Relaxed structures from a DFT study of interstitial F in amorphous In-Ga-Zn oxide (In:Ga:Zn = 1:2:1)

They can include metastable forms and reference structures, such as a clean host or a free molecule. Learned potentials proposed many of the starting structures, and made any amorphous part.

A periodic cell (FGa36In18O99Zn18, charge -1), relaxed in r2SCAN:
172
Lattice="13.0268 0 0 0 13.0268 0 0 0 13.0268" pbc="T T T"
O 12.806 3.793 0.041
Ga 1.278 2.649 0.133
Ga 3.393 8.188 0.087
O 8.404 12.866 0.17
Ga 10.393 8.111 0.253
O 8.206 5.397 0.506
O 4.93 9.025 0.572
Ga 8.567 1.532 0.735
O 7.026 2.586 0.672
O 10.217 9.952 0.652
O 12.385 8.46 0.796
Ga 12.006 10.328 0.799
Ga 11.292 3.095 0.888
O 0.347 11.645 0.94
Ga 1.457 5.877 1.128
Zn 8.795 11.229 1.101
O 2.194 4.197 1.207
Ga 0.109 0.459 1.382
O 1.754 1.338 1.381
O 4.259 2.34 1.446
O 2.92 7.025 1.54
O 7.41 9.836 1.624
O 9.718 7.291 1.811
O 11.737 1.617 1.883
O 10.641 4.483 1.94
Ga 9.074 5.484 2.16
Ga 3.611 3.905 2.306
O 5.306 4.568 2.329
Zn 5.721 8.899 2.344
In 3.496 0.528 2.436
O 0.318 6.146 2.496
Ga 8.468 8.518 2.471
O 8.562 1.666 2.588
In 6.521 2.554 2.739
O 6.998 7.404 2.682
Zn 12.743 8.112 2.728
O 3.03 11.548 2.734
O 12.031 10.201 2.804
O 5.602 0.478 2.942
O 9.545 11.826 2.89
In 0.971 11.065 3.016
Ga 6.339 5.786 3.204
Ga 2.735 7.792 3.222
O 1.391 9.006 3.21
O 7.778 4.589 3.334
O 0.294 0.074 3.424
In 11.74 5.307 3.529
O 4.258 8.733 3.508
Ga 9.18 0.387 3.738
Zn 12.021 1.612 3.772
Ga 10.532 10.577 3.812
O 9.415 9.084 3.964
O 3.086 3.933 4.134
O 9.715 5.853 4.203
O 12.403 3.474 4.293
O 3.105 1 4.411
O 12.07 7.233 4.465
In 3.525 10.374 4.519
Ga 6.045 12.613 4.469
O 5.478 6.277 4.71
O 10.661 0.707 4.789
O 6.006 2.746 4.766
O 2.344 6.83 4.773
O 5.572 10.881 4.775
O 7.767 0.18 4.899
Zn 1.285 3.808 4.854
Zn 3.751 5.491 5.114
Zn 10.185 7.59 5.073
O 1.637 11.135 5.126
Zn 4.176 2.375 5.151
Ga 8.653 4.644 5.245
In 1.411 0.239 5.326
Ga 0.599 7.004 5.522
O 11.13 10.934 5.535
O 8.607 2.844 5.635
Ga 7.118 1.71 5.882
O 1.004 2.252 6.033
O 5.609 0.366 6.143
O 0.518 5.223 6.109
Zn 12.018 3.444 6.23
F 10.37 4.638 6.372
Ga 6.112 6.429 6.425
O 3.755 9.222 6.381
Ga 11.192 12.985 6.405
O 0.478 8.462 6.575
In 6.025 9.931 6.599
In 0.237 10.49 6.647
O 7.589 5.375 6.659
O 9.668 8.192 6.833
O 12.963 12.596 6.777
O 4.414 5.755 6.998
O 3.99 2.383 7.121
In 9.921 10.214 7.141
O 7.849 10.859 7.051
O 11.243 1.748 7.202
Zn 3.251 7.393 7.154
O 2.611 0.196 7.341
O 6.315 8.013 7.32
Zn 9.402 2.433 7.355
Ga 4.421 0.526 7.483
Ga 2.11 2.167 7.511
O 7.712 1.237 7.675
O 10.025 12.292 7.694
Ga 8.187 12.48 7.907
Ga 0.81 5.081 8.082
O 1.672 6.721 8.101
Ga 3.387 9.902 8.12
O 2.227 3.868 8.204
O 12.345 3.91 8.161
Zn 4.295 4.186 8.242
O 11.86 9.919 8.217
O 4.944 10.915 8.154
O 1.737 10.611 8.281
Zn -0.001 8.077 8.491
O 11.582 6.723 8.57
Ga 10.008 7.639 8.557
Ga 12.301 2.122 8.708
O 9.26 3.656 8.792
O 6.027 3.474 8.886
In 7.528 4.928 8.948
Zn 10.78 4.965 8.855
O 1.016 1.609 8.984
O 3.733 8.289 9.004
In 1.489 12.535 9.055
O 4.885 0.422 9.245
Zn 5.674 7.932 9.248
O 8.909 6.48 9.445
O 9.732 9.296 9.566
O 7.649 12.167 9.635
Zn 6.074 11.042 9.713
In 6.504 1.678 9.768
O 3.615 5.06 9.978
O 6.197 6.251 10.013
O 0.825 5.115 10.105
In 2.329 6.889 10.15
In 11.471 10.641 10.143
O 12.801 12.266 10.111
O 11.337 1.816 10.204
Zn 2.181 3.718 10.256
O 0.652 8.126 10.353
O 6.595 9.208 10.408
In 9.594 2.862 10.801
Ga 8.412 9.187 10.843
O 8.175 1.346 10.909
O 10.733 4.624 10.87
O 2.499 12.334 10.954
Ga 4.233 12.923 11
O 7.936 4.281 11.139
Ga 4.888 5.66 11.124
Ga 11.906 0.402 11.237
O 10.435 12.242 11.189
Ga 8.577 12.523 11.319
O 5.265 11.501 11.457
O 5.092 1.418 11.607
In 12.485 5.407 11.628
In 9.19 6.033 11.562
O 3.811 7.07 11.714
O 2.597 2.781 11.872
O 12.565 10.16 11.899
O 8.159 10.717 11.892
O 11.097 6.926 12.069
Zn 1.397 11.154 12.096
O 8.715 7.994 12.192
Ga 0.414 8.4 12.181
O 5.273 4.338 12.374
O 1.004 6.554 12.524
In 6.289 10.064 12.547
O 12.963 1.047 12.572
Ga 4.33 2.71 12.622
O 2.015 9.319 12.664
Ga 7.099 4.156 12.787
O 9.897 2.485 12.899

A periodic cell (FGa36In18O99Zn18, charge -1), relaxed in HSE06:
172
Lattice="13.0268 0 0 0 13.0268 0 0 0 13.0268" pbc="T T T"
O 12.805 3.787 0.045
Ga 3.39 8.186 0.077
Ga 1.282 2.66 0.154
O 8.429 12.871 0.153
Ga 10.394 8.099 0.261
O 8.212 5.388 0.503
O 4.927 9.026 0.548
O 10.224 9.942 0.647
Ga 8.566 1.531 0.729
O 7.027 2.588 0.671
O 12.383 8.458 0.792
Ga 12.008 10.319 0.798
Ga 11.289 3.094 0.888
O 0.335 11.645 0.943
Ga 1.452 5.883 1.138
Zn 8.795 11.22 1.09
O 2.189 4.206 1.231
Ga 0.105 0.458 1.372
O 1.749 1.333 1.379
O 4.246 2.338 1.445
O 2.907 7.042 1.539
O 7.405 9.83 1.617
O 9.7 7.286 1.814
O 11.743 1.619 1.878
O 10.642 4.476 1.951
Ga 9.079 5.477 2.154
Ga 3.614 3.901 2.313
O 5.308 4.558 2.331
Zn 5.705 8.888 2.324
In 3.477 0.528 2.445
O 0.298 6.147 2.489
Ga 8.451 8.511 2.47
O 8.54 1.644 2.579
In 6.508 2.525 2.724
O 6.979 7.402 2.67
Zn 12.74 8.113 2.732
O 12.027 10.207 2.8
O 3.013 11.559 2.751
O 5.577 0.468 2.936
O 9.533 11.816 2.89
In 0.961 11.073 3.021
Ga 6.341 5.779 3.198
Ga 2.72 7.815 3.215
O 1.38 9.022 3.199
O 7.789 4.61 3.335
O 0.301 0.078 3.427
In 11.738 5.306 3.531
O 4.239 8.757 3.496
Ga 9.168 0.373 3.731
Zn 12.017 1.615 3.765
Ga 10.524 10.568 3.803
O 9.411 9.074 3.953
O 3.093 3.939 4.138
O 9.73 5.844 4.219
O 12.406 3.483 4.297
O 3.093 1.006 4.41
O 12.077 7.22 4.475
In 3.519 10.38 4.527
Ga 6.024 12.622 4.47
O 6.01 2.724 4.737
O 5.488 6.275 4.703
O 10.65 0.705 4.775
O 2.329 6.838 4.752
O 5.549 10.899 4.803
O 7.749 0.178 4.883
Zn 1.288 3.805 4.859
Zn 3.748 5.52 5.097
Zn 10.186 7.589 5.079
O 1.638 11.134 5.129
Zn 4.178 2.375 5.15
Ga 8.649 4.65 5.246
In 1.414 0.235 5.323
Ga 0.6 7.004 5.532
O 11.118 10.928 5.522
O 8.592 2.856 5.642
Ga 7.122 1.705 5.87
O 1.013 2.245 6.031
O 5.594 0.389 6.135
O 0.539 5.224 6.123
Zn 12.022 3.451 6.235
F 10.368 4.625 6.382
Ga 6.112 6.435 6.417
O 3.747 9.231 6.386
Ga 11.192 12.984 6.385
O 0.476 8.465 6.583
In 6.033 9.943 6.605
O 7.585 5.385 6.658
In 0.252 10.491 6.662
O 12.958 12.587 6.743
O 9.674 8.208 6.846
O 4.414 5.762 6.986
O 7.857 10.86 7.044
O 3.98 2.398 7.12
In 9.932 10.222 7.127
O 11.239 1.748 7.193
Zn 3.263 7.397 7.178
O 6.301 8.022 7.303
O 2.622 0.208 7.361
Zn 9.393 2.435 7.357
Ga 4.427 0.559 7.488
Ga 2.099 2.159 7.516
O 7.712 1.223 7.661
O 10.029 12.291 7.668
Ga 8.198 12.477 7.907
Ga 0.822 5.07 8.092
O 1.674 6.713 8.109
Ga 3.398 9.905 8.121
O 2.222 3.846 8.234
O 12.351 3.908 8.168
Zn 4.294 4.197 8.238
O 11.859 9.938 8.219
O 4.965 10.887 8.172
O 1.755 10.631 8.277
Zn 13.02 8.065 8.495
O 11.567 6.734 8.577
Ga 9.999 7.65 8.569
Ga 12.287 2.119 8.701
O 9.255 3.653 8.801
O 6.036 3.484 8.888
Zn 10.784 4.967 8.865
O 0.99 1.584 8.965
In 7.536 4.93 8.955
O 3.734 8.293 9.009
In 1.501 12.537 9.069
O 4.924 0.421 9.238
Zn 5.685 7.94 9.247
O 8.916 6.471 9.451
O 9.745 9.29 9.592
O 7.692 12.133 9.633
Zn 6.1 11.041 9.724
In 6.503 1.704 9.775
O 3.616 5.071 9.975
O 6.191 6.246 10.001
O 0.822 5.124 10.117
In 2.328 6.893 10.147
In 11.482 10.64 10.145
O 12.829 12.247 10.138
O 11.329 1.802 10.196
Zn 2.185 3.74 10.278
O 0.661 8.12 10.359
O 6.608 9.203 10.426
In 9.597 2.86 10.801
O 8.178 1.343 10.88
O 10.741 4.613 10.873
Ga 8.423 9.19 10.862
O 2.523 12.336 10.947
Ga 4.252 12.926 10.991
O 7.946 4.281 11.144
Ga 4.888 5.663 11.118
Ga 11.914 0.397 11.229
O 10.446 12.236 11.169
Ga 8.592 12.519 11.308
O 5.285 11.517 11.463
O 5.079 1.439 11.588
In 12.486 5.397 11.639
In 9.201 6.023 11.564
O 3.8 7.061 11.711
O 2.595 2.801 11.894
O 12.563 10.148 11.896
O 8.152 10.716 11.905
O 11.092 6.884 12.108
Zn 1.396 11.15 12.087
O 8.737 7.98 12.185
Ga 0.419 8.396 12.184
O 5.279 4.34 12.366
O 0.992 6.55 12.535
In 6.284 10.069 12.541
O 12.954 1.046 12.57
Ga 4.33 2.717 12.626
O 2.017 9.316 12.654
Ga 7.102 4.158 12.786
O 9.891 2.493 12.901
